Relaxed structures: Fd-3m C(100) on C2/c SrAl4O7(001)

9 cells of C(100) on 1 of SrAl4O7(001), with [02-1] along [1-10]; the film is strained by +4.9% and −2.0% in the plane and −0.2% along its normal. The learned potential PET-MAD placed the film on the substrate, for up to three pairs of terminations. DFT then relaxed up to 6 Å on each side of the interface, with the rest of the substrate held and the rest of the film rigid, and the same atoms of each slab alone.

The interface (Al28C144H18O49Sr7), relaxed in r2SCAN+rVV10:
246
Lattice="7.9122 0 0 2.7804 7.4076 0 0 0 46.08" pbc="T T F"
O 5.513 3.321 6.523
O 0.532 1.314 6.682
O 4.461 6.036 7.039
O 9.415 6.733 7.117
Sr 5.153 1.319 7.292
Al 3.205 7.108 7.325
Al 1.596 2.304 7.479
Al 5.341 4.657 7.54
O 1.522 3.929 7.888
Al 8.683 5.45 7.94
O 6.952 5.383 8.173
O 2.767 1.572 8.524
O 4.817 4.062 9.177
O 3.344 7.302 9.22
O 6.145 1.507 9.624
Al 2.119 0.539 9.811
O 8.833 5.983 9.776
Al 7.032 5.622 9.94
Al 6.975 0.094 10.124
Sr 2.61 3.799 10.13
Al 5.638 3.017 10.292
O 6.074 6.898 10.529
O 6.924 4.131 10.898
O 1.726 1.633 11.144
O 4.561 2.734 11.649
O 7.341 0.217 11.912
O 2.946 4.882 12.297
Al 0.644 1.4 12.49
Sr 3.811 0.555 12.728
Al 7.205 4.337 12.651
O 8.051 5.855 12.728
Al 9.769 6.114 12.806
Al 4.132 3.816 12.966
O 7.976 2.885 13.16
O 5.666 4.538 13.545
O 1.507 0.618 13.808
O 3.533 2.873 14.308
O 10.066 6.361 14.571
O 4.976 0.606 14.956
Al 3.688 7.082 15.149
Al 5.962 4.785 15.31
Sr 1.229 2.936 15.387
O 7.681 5.043 15.387
Al 8.527 6.562 15.465
Al 4.395 2.091 15.625
O 4.874 6.017 15.819
O 5.61 3.274 16.204
O 0.478 0.757 16.467
O 3.302 1.861 16.966
O 8.862 6.752 17.23
O 1.686 4.009 17.614
Al 7.297 0.527 17.808
Al 5.945 3.464 17.968
O 6.791 4.983 18.046
Sr 5.331 7.09 18.046
Al 8.51 5.241 18.123
Al 2.872 2.943 18.284
O 6.716 2.012 18.477
O 4.406 3.665 18.862
O 3.071 7.139 19.077
O 2.371 1.986 19.678
O 8.724 5.629 19.826
Al 2.408 6.176 20.362
O 6.427 4.148 20.554
Sr 7.871 2.095 20.663
Al 4.727 3.826 20.739
Al 7.227 5.652 20.79
O 6.186 7.058 20.808
O 3.474 5.002 21.023
Al 3.116 1.367 21.164
O 4.613 2.22 21.616
O 9.957 7.295 21.668
O 1.875 1.564 22.43
O 7.951 5.505 22.422
Sr 4.397 6.468 22.784
O 7.386 2.779 22.994
O 5.299 4.272 23.032
Al 9.034 6.742 23.033
Al 5.344 2.452 23.383
Al 6.974 4.452 23.479
Al 1.022 2.368 23.824
O 5.188 0.428 23.896
O 10.308 6.388 24.17
O 3.589 2.7 24.264
C 5.358 0.583 25.337
C 8.289 1.226 25.344
C 9.306 3.916 25.285
C 7.072 5.013 25.305
C 5.911 2.119 25.375
C 3.726 3.172 25.418
C 10.486 7.062 25.388
C 4.969 6.375 25.539
C 2.666 0.285 25.572
C 8.256 4.617 26.032
C 2.591 3.763 26.109
C 4.05 0.447 26.18
C 1.631 1.147 26.234
C 7.224 1.992 26.165
C 4.926 2.883 26.216
C 5.975 5.445 26.162
C 3.608 6.332 26.226
C 9.185 7.164 26.17
C 7.716 3.258 27.005
C 5.408 4.155 27.047
C 3.112 5.004 27.018
C 8.715 5.831 27.002
C 4.414 1.676 27.131
C 2.126 2.431 27.068
C 6.441 6.607 27.148
C 1.221 0.034 27.233
C 6.807 0.869 27.164
C 8.889 2.903 27.927
C 6.58 3.739 27.924
C 4.255 4.564 27.943
C 9.857 5.405 27.919
C 5.628 1.269 28.001
C 3.288 2.079 27.994
C 7.566 6.2 27.98
C 5.208 7.021 28.031
C 7.966 0.448 28.053
C 9.372 4.151 28.828
C 7.062 4.965 28.848
C 5.198 0.031 28.874
C 2.859 0.847 28.887
C 8.436 1.679 28.88
C 6.107 2.5 28.858
C 3.775 3.327 28.855
C 4.725 5.788 28.869
C 10.296 6.614 28.875
C 4.026 0.443 29.752
C 1.698 1.266 29.752
C 7.281 2.089 29.752
C 4.953 2.912 29.752
C 2.624 3.735 29.752
C 8.208 4.558 29.752
C 5.88 5.381 29.752
C 3.551 6.205 29.752
C 9.135 7.028 29.752
C 1.235 0.032 30.64
C 6.818 0.855 30.64
C 4.49 1.678 30.64
C 2.162 2.501 30.64
C 7.745 3.324 30.64
C 5.417 4.147 30.64
C 3.088 4.97 30.64
C 8.672 5.793 30.64
C 6.343 6.616 30.64
C 7.982 0.443 31.528
C 5.654 1.266 31.528
C 3.325 2.089 31.528
C 8.909 2.912 31.528
C 6.58 3.735 31.528
C 4.252 4.558 31.528
C 9.836 5.381 31.528
C 7.507 6.205 31.528
C 5.179 7.028 31.528
C 5.191 0.032 32.415
C 2.862 0.855 32.415
C 8.446 1.678 32.415
C 6.118 2.501 32.415
C 3.789 3.324 32.415
C 9.373 4.147 32.415
C 7.044 4.97 32.415
C 4.716 5.793 32.415
C 10.3 6.616 32.415
C 4.026 0.443 33.303
C 1.698 1.266 33.303
C 7.281 2.089 33.303
C 4.953 2.912 33.303
C 2.624 3.735 33.303
C 8.208 4.558 33.303
C 5.88 5.381 33.303
C 3.551 6.205 33.303
C 9.135 7.028 33.303
C 1.235 0.032 34.191
C 6.818 0.855 34.191
C 4.49 1.678 34.191
C 2.162 2.501 34.191
C 7.745 3.324 34.191
C 5.417 4.147 34.191
C 3.088 4.97 34.191
C 8.672 5.793 34.191
C 6.343 6.616 34.191
C 7.983 0.443 35.075
C 5.655 1.266 35.075
C 3.326 2.089 35.075
C 8.91 2.912 35.075
C 6.582 3.735 35.075
C 4.253 4.558 35.075
C 9.837 5.381 35.075
C 7.508 6.204 35.075
C 5.18 7.027 35.075
C 5.192 0.031 35.96
C 2.863 0.854 35.96
C 8.447 1.677 35.96
C 6.119 2.5 35.96
C 3.79 3.323 35.96
C 9.374 4.146 35.96
C 7.046 4.969 35.96
C 4.717 5.792 35.96
C 10.301 6.615 35.96
C 4.027 0.44 36.842
C 1.698 1.263 36.842
C 7.282 2.086 36.842
C 4.953 2.909 36.842
C 2.625 3.732 36.842
C 8.209 4.555 36.842
C 5.88 5.378 36.842
C 3.552 6.202 36.842
C 9.135 7.025 36.842
C 1.234 0.026 37.737
C 6.817 0.849 37.737
C 4.489 1.672 37.737
C 2.161 2.495 37.737
C 7.744 3.318 37.737
C 5.416 4.141 37.737
C 3.087 4.964 37.737
C 8.671 5.787 37.737
C 6.343 6.61 37.737
C 8.032 0.576 38.581
C 5.704 1.399 38.581
C 3.375 2.222 38.581
C 8.959 3.045 38.581
C 6.631 3.868 38.581
C 4.302 4.691 38.581
C 9.886 5.514 38.581
C 7.558 6.337 38.581
C 5.229 7.16 38.581
H 2.756 0.697 38.899
H 8.34 1.52 38.899
H 6.011 2.343 38.899
H 3.683 3.166 38.899
H 9.267 3.989 38.899
H 6.938 4.812 38.899
H 4.61 5.635 38.899
H 10.193 6.458 38.899
H 7.865 7.281 38.899
H 7.893 0.112 39.555
H 5.565 0.935 39.555
H 3.236 1.758 39.555
H 8.82 2.581 39.555
H 6.491 3.404 39.555
H 4.163 4.227 39.555
H 9.747 5.05 39.555
H 7.418 5.873 39.555
H 5.09 6.696 39.555

The strained slab of Fd-3m C(100) alone (C144H18), relaxed in r2SCAN+rVV10:
162
Lattice="7.9122 0 0 2.7804 7.4076 0 0 0 28" pbc="T T F"
C 3.645 3.042 6.935
C 9.267 3.878 6.939
C 6.974 4.767 6.908
C 2.653 0.287 7.064
C 5.372 0.615 7.054
C 8.199 1.096 7.077
C 5.847 1.924 7.084
C 4.976 6.387 7.05
C 10.517 7.202 7.055
C 2.635 3.826 7.632
C 8.239 4.643 7.638
C 4.009 0.448 7.724
C 1.629 1.143 7.747
C 7.192 1.966 7.749
C 4.879 2.914 7.659
C 5.983 5.475 7.702
C 3.622 6.338 7.738
C 9.174 7.159 7.749
C 3.109 5.037 8.547
C 2.086 2.423 8.579
C 7.681 3.247 8.569
C 5.407 4.152 8.558
C 8.703 5.853 8.572
C 4.36 1.671 8.672
C 6.443 6.619 8.687
C 1.235 0.029 8.794
C 6.788 0.85 8.796
C 3.255 2.107 9.528
C 8.871 2.905 9.466
C 6.559 3.742 9.47
C 4.248 4.59 9.464
C 9.854 5.419 9.473
C 7.56 6.219 9.542
C 7.968 0.445 9.631
C 5.598 1.28 9.578
C 5.213 7.031 9.582
C 5.177 0.041 10.439
C 2.847 0.861 10.435
C 8.43 1.686 10.436
C 6.089 2.514 10.415
C 3.764 3.346 10.393
C 9.362 4.161 10.374
C 7.05 4.976 10.399
C 4.721 5.798 10.416
C 10.288 6.618 10.437
C 4.015 0.455 11.304
C 1.686 1.278 11.304
C 7.27 2.101 11.304
C 4.942 2.924 11.304
C 2.613 3.747 11.304
C 8.197 4.57 11.304
C 5.868 5.393 11.304
C 3.54 6.216 11.304
C 9.124 7.039 11.304
C 1.223 0.043 12.192
C 6.807 0.866 12.192
C 4.479 1.689 12.192
C 2.15 2.512 12.192
C 7.734 3.335 12.192
C 5.405 4.158 12.192
C 3.077 4.981 12.192
C 8.661 5.804 12.192
C 6.332 6.627 12.192
C 7.971 0.455 13.08
C 5.642 1.278 13.08
C 3.314 2.101 13.08
C 8.898 2.924 13.08
C 6.569 3.747 13.08
C 4.241 4.57 13.08
C 9.825 5.393 13.08
C 7.496 6.216 13.08
C 5.168 7.039 13.08
C 5.179 0.043 13.968
C 2.851 0.866 13.968
C 8.435 1.689 13.968
C 6.106 2.512 13.968
C 3.778 3.335 13.968
C 9.362 4.158 13.968
C 7.033 4.981 13.968
C 4.705 5.804 13.968
C 10.288 6.627 13.968
C 4.015 0.455 14.856
C 1.686 1.278 14.856
C 7.27 2.101 14.856
C 4.942 2.924 14.856
C 2.613 3.747 14.856
C 8.197 4.57 14.856
C 5.868 5.393 14.856
C 3.54 6.216 14.856
C 9.124 7.039 14.856
C 1.223 0.043 15.743
C 6.807 0.866 15.743
C 4.479 1.689 15.743
C 2.15 2.512 15.743
C 7.734 3.335 15.743
C 5.405 4.158 15.743
C 3.077 4.981 15.743
C 8.661 5.804 15.743
C 6.332 6.627 15.743
C 7.972 0.454 16.627
C 5.643 1.277 16.627
C 3.315 2.1 16.627
C 8.899 2.923 16.627
C 6.57 3.746 16.627
C 4.242 4.569 16.627
C 9.826 5.392 16.627
C 7.497 6.215 16.627
C 5.169 7.038 16.627
C 5.181 0.042 17.512
C 2.852 0.865 17.512
C 8.436 1.688 17.512
C 6.108 2.511 17.512
C 3.779 3.334 17.512
C 9.363 4.157 17.512
C 7.034 4.98 17.512
C 4.706 5.803 17.512
C 10.29 6.627 17.512
C 4.015 0.452 18.395
C 1.687 1.275 18.395
C 7.271 2.098 18.395
C 4.942 2.921 18.395
C 2.614 3.744 18.395
C 8.197 4.567 18.395
C 5.869 5.39 18.395
C 3.541 6.213 18.395
C 9.124 7.036 18.395
C 1.223 0.037 19.29
C 6.806 0.86 19.29
C 4.478 1.683 19.29
C 2.149 2.506 19.29
C 7.733 3.329 19.29
C 5.405 4.152 19.29
C 3.076 4.975 19.29
C 8.66 5.798 19.29
C 6.332 6.622 19.29
C 8.021 0.587 20.133
C 5.693 1.41 20.133
C 3.364 2.233 20.133
C 8.948 3.057 20.133
C 6.62 3.88 20.133
C 4.291 4.703 20.133
C 9.875 5.526 20.133
C 7.546 6.349 20.133
C 5.218 7.172 20.133
H 2.745 0.708 20.452
H 8.329 1.531 20.452
H 6 2.354 20.452
H 3.672 3.177 20.452
H 9.255 4 20.452
H 6.927 4.823 20.452
H 4.598 5.647 20.452
H 10.182 6.47 20.452
H 7.854 7.293 20.452
H 7.882 0.123 21.107
H 5.553 0.946 21.107
H 3.225 1.769 21.107
H 8.809 2.593 21.107
H 6.48 3.416 21.107
H 4.152 4.239 21.107
H 9.736 5.062 21.107
H 7.407 5.885 21.107
H 5.079 6.708 21.107
